Relaxed surfaces of K2Hg2CdS4 (Pbcn)

Miller indices refer to the conventional cell with roughly a = 10.5 Å, b = 6.5 Å, c = 13.6 Å. A slab's termination, or an adsorbate's site, needn't be the most stable one. Unless it was free, the lattice is the bulk crystal's, which may come from another functional.

A (100) slab (4 Cd, 8 Hg, 8 K and 16 S atoms), relaxed in r2SCAN+rVV10:
36
Lattice="6.5864 0 0 0 13.6719 0 0 0 24.0092" pbc="T T F"
S 4.281 4.877 7.943
S 2.305 11.713 7.943
Hg 2.591 3.273 7.956
Hg 3.996 10.109 7.956
S 0.826 1.76 8.104
S 5.761 8.596 8.104
K 4.829 0.017 8.179
K 1.757 6.853 8.179
Cd 5.905 3.432 9.298
Cd 0.681 10.267 9.298
K 1.803 0.01 10.677
S 0.776 5.047 10.704
K 4.783 6.846 10.677
S 5.81 11.883 10.704
S 4.372 1.961 10.799
S 2.215 8.797 10.799
Hg 2.605 3.549 11.117
Hg 3.981 10.385 11.117
Hg 5.898 3.549 12.892
Hg 0.688 10.385 12.892
S 1.079 1.961 13.21
S 5.508 8.797 13.21
K 5.097 0.01 13.332
S 4.069 5.047 13.305
K 1.49 6.846 13.332
S 2.517 11.883 13.305
Cd 2.612 3.432 14.712
Cd 3.975 10.267 14.712
K 1.536 0.017 15.83
K 5.051 6.853 15.83
S 4.119 1.76 15.906
S 2.468 8.596 15.906
Hg 5.884 3.273 16.053
S 0.988 4.877 16.067
Hg 0.703 10.109 16.053
S 5.598 11.713 16.067

A (101) slab (8 Cd, 16 Hg, 16 K and 32 S atoms), relaxed in r2SCAN+rVV10:
72
Lattice="6.5864 0 0 0 17.1851 0 0 0 32.0794" pbc="T T F"
S 2.332 5.415 7.721
S 4.415 13.916 7.752
Hg 0.558 4.165 8.543
Hg 2.66 12.692 8.644
K 1.432 8.297 8.764
K 4.716 16.952 8.764
S 5.448 2.885 9.548
Cd 3.873 4.946 9.649
S 0.921 11.462 9.638
Cd 5.982 13.536 9.69
S 0.818 15.712 9.978
S 5.405 7.001 10.083
K 1.429 1.54 11.014
K 4.903 10.107 11.008
Hg 2.675 14.704 11.098
Hg 0.588 5.894 11.251
S 2.458 4.524 11.828
S 4.441 13.253 11.8
S 4.111 0.062 11.936
S 2.182 8.526 11.942
Hg 5.966 15.842 12.542
Hg 3.91 7.042 12.687
K 5.02 3.055 12.916
K 1.764 11.696 12.851
S 1.096 14.733 13.798
S 5.737 6.069 13.904
Cd 0.635 8.162 13.973
Cd 2.656 16.762 13.999
S 5.765 10.269 14.062
S 1.078 1.604 14.181
K 1.765 4.659 15.029
K 5.047 13.309 14.997
Hg 3.931 9.219 15.158
Hg 5.941 0.433 15.323
S 2.208 7.796 15.966
S 2.467 11.795 16.045
S 4.12 16.267 16.035
S 4.379 3.081 16.113
Hg 0.645 10.444 16.757
Hg 2.656 1.658 16.922
K 4.821 6.218 17.05
K 1.54 14.753 17.083
S 5.508 9.273 17.898
S 0.821 0.608 18.018
Cd 5.951 2.715 18.106
Cd 3.93 11.3 18.08
S 0.849 4.808 18.176
S 5.49 13.329 18.282
K 1.566 7.822 19.163
K 4.822 16.366 19.229
Hg 2.676 3.835 19.392
Hg 0.62 12.22 19.538
S 4.404 2.351 20.137
S 2.476 10.815 20.144
S 4.128 6.353 20.252
S 2.145 14.809 20.28
Hg 5.998 4.983 20.828
Hg 3.911 13.358 20.981
K 1.683 0.77 21.072
K 5.157 9.337 21.065
S 1.181 3.876 21.997
S 5.768 12.35 22.102
Cd 2.714 5.931 22.431
Cd 0.605 14.526 22.39
S 5.666 16.6 22.442
S 1.138 7.992 22.532
K 5.154 2.58 23.316
K 1.871 11.11 23.316
Hg 3.926 15.37 23.435
Hg 6.028 6.712 23.537
S 2.171 14.146 24.327
S 4.254 5.462 24.359

A (201) slab (12 Cd, 24 Hg, 24 K and 48 S atoms), relaxed in r2SCAN+rVV10 with the first 78 atoms held:
108
Lattice="6.5864 0 0 0 29.2591 0 0 0 33.8045" pbc="T T F"
Cd 5.953 3.194 12.035
K 4.828 6.868 11.991
Cd 2.659 17.824 12.035
K 5.052 21.44 12.013
K 5.052 14.207 12.056
K 4.828 28.78 12.078
S 2.462 12.477 12.64
S 2.202 26.976 12.645
S 0.832 5.187 12.706
S 1.092 19.716 12.789
Hg 0.63 10.976 12.907
Hg 3.923 25.37 12.997
Hg 2.663 3.889 13.505
Hg 5.956 18.283 13.595
S 5.495 9.543 13.713
S 5.755 24.072 13.796
S 4.385 2.283 13.857
S 4.125 16.782 13.862
K 1.759 0.479 14.424
K 1.534 15.052 14.446
K 1.534 7.819 14.489
Cd 3.927 11.435 14.467
K 1.759 22.391 14.51
Cd 0.634 26.065 14.467
S 4.125 6.089 15.073
S 4.385 20.588 15.078
S 5.755 28.058 15.139
S 5.495 13.328 15.221
Hg 5.956 4.588 15.339
Hg 2.663 18.981 15.429
Hg 3.923 26.76 15.938
Hg 0.63 11.895 16.027
S 1.092 3.154 16.146
S 0.832 17.683 16.228
S 2.462 10.393 16.294
S 2.202 25.153 16.289
K 5.052 1.43 16.921
Cd 2.659 5.047 16.9
K 5.052 8.663 16.878
K 4.828 16.003 16.943
Cd 5.953 19.676 16.9
K 4.828 23.35 16.857
S 2.202 14.199 17.51
S 2.462 28.959 17.505
S 0.832 21.669 17.571
S 1.092 6.939 17.654
Hg 0.63 27.458 17.772
Hg 3.923 12.593 17.862
Hg 2.663 20.371 18.37
Hg 5.956 5.506 18.46
S 5.495 26.025 18.578
S 4.125 4.005 18.727
S 5.755 11.295 18.661
S 4.385 18.765 18.722
K 1.534 2.275 19.311
Cd 0.634 13.288 19.332
K 1.759 16.961 19.289
Cd 3.927 27.917 19.332
K 1.759 9.614 19.375
K 1.534 24.301 19.354
S 4.385 7.811 19.943
S 4.125 22.571 19.938
S 5.755 15.281 20.004
S 5.495 0.551 20.086
Hg 5.956 21.07 20.204
Hg 2.663 6.204 20.294
Hg 3.923 13.983 20.803
Hg 0.63 28.377 20.893
S 1.092 19.636 21.011
S 0.832 4.906 21.093
S 2.202 12.376 21.154
S 2.462 26.876 21.159
K 4.828 10.573 21.722
K 5.052 25.145 21.743
K 4.828 3.226 21.808
Cd 5.953 6.899 21.765
K 5.052 17.912 21.786
Cd 2.659 21.529 21.765
S 2.185 10.471 7.74
Hg 3.961 9.067 8.26
S 5.676 7.639 8.978
Cd 0.611 9.605 9.514
K 1.841 13.088 9.521
K 1.827 6.098 9.607
S 4.307 4.01 10.211
S 4.184 18.879 10.284
S 5.766 11.623 10.37
Hg 5.988 17.444 10.584
Hg 2.602 2.508 10.719
Hg 3.94 10.287 11.143
S 1.1 15.922 11.171
S 0.817 1.168 11.413
S 2.173 8.711 11.454
S 2.505 16.139 22.366
S 0.899 8.842 22.536
S 1.038 23.408 22.542
Hg 0.618 14.681 22.561
Hg 2.63 7.378 23.16
Hg 5.928 21.934 23.192
S 5.452 13.235 23.322
S 4.407 5.933 23.55
S 4.127 20.511 23.575
K 1.633 18.628 24.178
K 1.432 11.651 24.261
Cd 3.937 15.085 24.344
S 5.548 16.988 24.939
Hg 0.619 15.47 25.609
S 2.406 14.053 26.051

A (001) slab (4 Cd, 8 Hg, 8 K and 16 S atoms), relaxed in r2SCAN+rVV10:
36
Lattice="6.5864 0 0 0 10.4118 0 0 0 29.2928" pbc="T T F"
K 0.374 4.011 8.223
K 1.752 9.166 8.253
S 0.823 1.318 9.552
S 4.119 3.779 9.619
S 1.141 6.564 9.664
S 4.432 8.947 9.785
Hg 2.687 1.614 11.011
Hg 5.88 6.821 11.148
Cd 5.948 0.032 11.203
Cd 2.653 5.175 11.186
Hg 5.826 3.545 11.289
Hg 2.73 8.759 11.464
S 4.364 1.382 12.714
S 1.094 3.828 12.746
S 4.161 6.496 12.795
S 0.83 9.111 12.847
K 1.743 1.284 14.601
K 1.511 6.479 14.573
K 5.075 3.932 14.72
K 4.844 9.128 14.692
S 5.757 1.301 16.446
S 2.426 3.916 16.498
S 5.493 6.584 16.547
S 2.222 9.03 16.579
Hg 3.857 1.653 17.829
Hg 0.761 6.867 18.003
Hg 0.706 3.59 18.145
Cd 3.933 5.237 18.107
Cd 0.638 10.38 18.09
Hg 3.899 8.797 18.282
S 2.155 1.465 19.508
S 5.446 3.848 19.629
S 2.467 6.633 19.674
S 5.764 9.094 19.741
K 4.834 1.246 21.04
K 6.212 6.4 21.069
